Relaxed structures: Fm-3m TiC(100) on C2/m Ni3Sn4(001)

8 cells of TiC(100) on 3 of Ni3Sn4(001), with [010] along [1-30]; the film is strained by −0.8% and −0.9% in the plane and +0.6% along its normal. The learned potential PET-MAD placed the film on the substrate, for up to three pairs of terminations. DFT then relaxed up to 6 Å on each side of the interface, with the rest of the substrate held and the rest of the film rigid, and the same atoms of each slab alone.

The interface (48 C, 27 Ni, 36 Sn and 48 Ti atoms), relaxed in r2SCAN+rVV10:
159
Lattice="-6.0609 -6.0676 0 6.0609 -6.0676 0 0 0 40.32" pbc="T T F"
Ni 0 -11.572 7.147
Sn -2.021 -9.985 7.06
Sn 2.02 -9.985 7.06
Ni -2.02 -5.504 7.147
Ni 2.02 -5.504 7.147
Sn 0 -3.917 7.06
Sn -4.042 -7.096 7.519
Sn -0.002 -7.096 7.519
Sn 4.039 -7.096 7.519
Ni -0.001 -9.399 8.569
Ni -2.022 -3.331 8.569
Ni 2.019 -3.331 8.569
Sn 0 -11.771 9.594
Sn -2.02 -5.703 9.594
Sn 2.021 -5.703 9.594
Sn -2.021 -8.942 10.118
Sn 2.019 -8.942 10.118
Sn -0.001 -2.874 10.118
Ni -4.04 -7.268 10.284
Ni 0 -7.268 10.284
Ni 4.041 -7.268 10.284
Ni -2.02 -6.859 11.918
Ni 2.02 -6.859 11.918
Ni 0 -0.791 11.918
Sn -4.041 -5.152 12.033
Sn 0 -5.152 12.033
Sn 4.041 -5.152 12.033
Sn 0 -8.427 12.665
Sn -2.02 -2.36 12.665
Sn 2.02 -2.36 12.665
Ni 0 -10.773 13.606
Ni -2.02 -4.705 13.606
Ni 2.02 -4.705 13.606
Sn -2.02 -7.05 14.547
Sn 2.02 -7.05 14.547
Sn 0 -0.982 14.547
Sn -4.041 -4.257 15.179
Sn 0 -4.258 15.179
Sn 4.041 -4.257 15.179
Ni 0 -8.619 15.294
Ni -2.02 -2.551 15.294
Ni 2.02 -2.551 15.294
Ni -2.02 -8.236 16.893
Ni 2.019 -8.222 16.946
Ni 0.002 -2.153 16.947
Sn -4.024 -6.525 17.015
Sn -0.015 -6.525 17.015
Sn 4.04 -6.524 17.016
Sn 0.018 -9.764 17.704
Sn 2.003 -3.694 17.706
Sn -2.019 -3.655 17.77
Ni -6.001 -6.045 18.561
Ni -2.018 -6.032 18.58
Ni 1.961 -6.043 18.561
Sn -2.018 -8.374 19.486
Sn 1.963 -8.343 19.648
Sn 0.054 -2.275 19.654
Sn 4.041 -5.822 19.957
Sn -3.952 -5.647 20.123
Sn -0.085 -5.641 20.124
Ni -0.139 -9.963 20.421
Ni 2.164 -3.894 20.421
Ni -2.026 -3.707 20.497
C -3.552 -6.648 22.316
C -0.471 -6.648 22.314
C -3.469 -3.629 22.334
C -0.552 -3.63 22.338
C -0.471 -9.702 22.356
Ti -2.012 -8.185 22.423
C 2.509 -3.634 22.356
Ti 1.048 -8.165 22.474
C 2.535 -6.65 22.463
Ti -2.011 -5.163 22.541
Ti -2.01 -2.06 22.492
Ti 0.991 -2.097 22.475
C -0.496 -0.582 22.465
Ti -5.055 -5.147 22.582
Ti 1.033 -5.147 22.582
Ti 4.05 -5.134 22.559
C -2.011 -8.164 24.54
Ti -0.493 -9.667 24.605
C 1.022 -8.173 24.572
Ti -3.525 -6.659 24.634
Ti -0.497 -6.659 24.634
Ti 2.539 -6.655 24.64
C -5.035 -5.13 24.614
C -2.011 -5.145 24.6
C 1.013 -5.131 24.614
C 4.05 -5.123 24.614
Ti -3.516 -3.613 24.633
Ti -0.506 -3.613 24.634
Ti 2.532 -3.6 24.605
C -2.011 -2.102 24.602
C 1.017 -2.105 24.573
Ti -0.5 -0.587 24.64
C -0.497 -9.677 26.759
Ti -2.011 -8.169 26.777
Ti 1.017 -8.165 26.778
C -3.527 -6.649 26.753
C -0.495 -6.649 26.753
C 2.532 -6.647 26.77
Ti -5.042 -5.13 26.78
Ti -2.011 -5.135 26.779
Ti 1.02 -5.13 26.78
Ti 4.05 -5.123 26.776
C -3.524 -3.616 26.754
C -0.498 -3.616 26.755
C 2.536 -3.609 26.759
Ti -2.011 -2.097 26.777
Ti 1.022 -2.097 26.777
C -0.493 -0.579 26.77
Ti -0.496 -9.68 28.933
C -2.011 -8.165 28.942
C 1.02 -8.165 28.942
Ti -3.526 -6.646 28.933
Ti -0.496 -6.646 28.933
Ti 2.535 -6.646 28.933
C -5.041 -5.132 28.942
C -2.011 -5.132 28.942
C 1.02 -5.132 28.942
C 4.05 -5.132 28.942
Ti -3.526 -3.612 28.933
Ti -0.496 -3.612 28.933
Ti 2.534 -3.612 28.933
C -2.011 -2.098 28.942
C 1.02 -2.098 28.942
Ti -0.496 -0.578 28.933
C -0.497 -9.682 31.103
Ti -2.011 -8.163 31.085
Ti 1.019 -8.163 31.085
C -3.527 -6.649 31.103
C -0.497 -6.649 31.103
C 2.534 -6.648 31.103
Ti -5.042 -5.129 31.085
Ti -2.011 -5.129 31.085
Ti 1.019 -5.129 31.085
Ti 4.05 -5.129 31.085
C -3.527 -3.615 31.103
C -0.497 -3.615 31.103
C 2.534 -3.615 31.103
Ti -2.011 -2.096 31.085
Ti 1.019 -2.096 31.085
C -0.497 -0.581 31.103
Ti -0.496 -9.681 33.184
Ti -3.527 -6.647 33.184
Ti -0.496 -6.647 33.184
Ti 2.534 -6.647 33.184
Ti -3.527 -3.614 33.184
Ti -0.496 -3.614 33.184
Ti 2.534 -3.614 33.184
Ti -0.496 -0.58 33.184
C -2.011 -8.165 33.288
C 1.019 -8.165 33.288
C -5.042 -5.131 33.288
C -2.011 -5.131 33.288
C 1.019 -5.131 33.288
C 4.05 -5.131 33.288
C -2.011 -2.097 33.288
C 1.019 -2.097 33.288

The strained slab of Fm-3m TiC(100) alone (48 C and 48 Ti atoms), relaxed in r2SCAN+rVV10:
96
Lattice="-6.0609 -6.0676 0 6.0609 -6.0676 0 0 0 24" pbc="T T F"
C -0.495 -9.684 6.567
C -3.525 -6.65 6.567
C -0.495 -6.65 6.567
C 2.536 -6.65 6.566
C -3.525 -3.617 6.567
C -0.495 -3.616 6.567
C 2.536 -3.617 6.567
C -0.495 -0.583 6.567
Ti -2.01 -8.167 6.662
Ti 1.021 -8.167 6.661
Ti -5.04 -5.133 6.661
Ti -2.01 -5.133 6.661
Ti 1.02 -5.133 6.661
Ti 4.051 -5.133 6.661
Ti -2.01 -2.099 6.662
Ti 1.02 -2.099 6.662
C -2.01 -8.167 8.744
C 1.021 -8.167 8.744
C -5.04 -5.133 8.744
C -2.01 -5.133 8.744
C 1.021 -5.133 8.744
C 4.051 -5.133 8.744
C -2.01 -2.1 8.744
C 1.021 -2.1 8.744
Ti -0.495 -9.684 8.768
Ti -3.525 -6.65 8.768
Ti -0.495 -6.65 8.768
Ti 2.536 -6.65 8.768
Ti -3.525 -3.616 8.768
Ti -0.495 -3.616 8.768
Ti 2.536 -3.616 8.768
Ti -0.495 -0.583 8.768
C -0.495 -9.684 10.909
Ti -2.01 -8.167 10.923
Ti 1.021 -8.167 10.923
C -3.525 -6.65 10.909
C -0.494 -6.65 10.909
C 2.536 -6.651 10.909
Ti -5.04 -5.133 10.923
Ti -2.01 -5.133 10.923
Ti 1.021 -5.133 10.923
Ti 4.051 -5.133 10.923
C -3.525 -3.617 10.909
C -0.494 -3.617 10.909
C 2.536 -3.617 10.909
Ti -2.01 -2.1 10.923
Ti 1.021 -2.1 10.923
C -0.494 -0.583 10.909
Ti -0.495 -9.683 13.082
C -2.009 -8.169 13.091
C 1.021 -8.169 13.091
Ti -3.525 -6.649 13.082
Ti -0.494 -6.649 13.082
Ti 2.536 -6.649 13.082
C -5.04 -5.135 13.091
C -2.009 -5.135 13.091
C 1.021 -5.135 13.091
C 4.052 -5.135 13.091
Ti -3.525 -3.615 13.082
Ti -0.494 -3.615 13.082
Ti 2.536 -3.615 13.082
C -2.009 -2.101 13.091
C 1.021 -2.101 13.091
Ti -0.494 -0.582 13.082
Ti -2.01 -8.166 15.234
Ti 1.02 -8.166 15.234
Ti -5.04 -5.133 15.234
Ti -2.01 -5.133 15.234
Ti 1.02 -5.133 15.234
Ti 4.051 -5.133 15.234
Ti -2.01 -2.099 15.234
Ti 1.02 -2.099 15.234
C -0.495 -9.685 15.253
C -3.526 -6.652 15.253
C -0.495 -6.652 15.253
C 2.535 -6.652 15.253
C -3.526 -3.618 15.253
C -0.495 -3.618 15.253
C 2.535 -3.618 15.253
C -0.495 -0.584 15.253
Ti -0.495 -9.684 17.333
Ti -3.525 -6.651 17.333
Ti -0.495 -6.651 17.333
Ti 2.535 -6.651 17.333
Ti -3.526 -3.617 17.333
Ti -0.495 -3.617 17.333
Ti 2.535 -3.617 17.333
Ti -0.495 -0.583 17.333
C -2.01 -8.168 17.438
C 1.021 -8.168 17.438
C -5.04 -5.134 17.438
C -2.01 -5.134 17.438
C 1.021 -5.134 17.438
C 4.051 -5.134 17.438
C -2.01 -2.1 17.438
C 1.021 -2.1 17.438
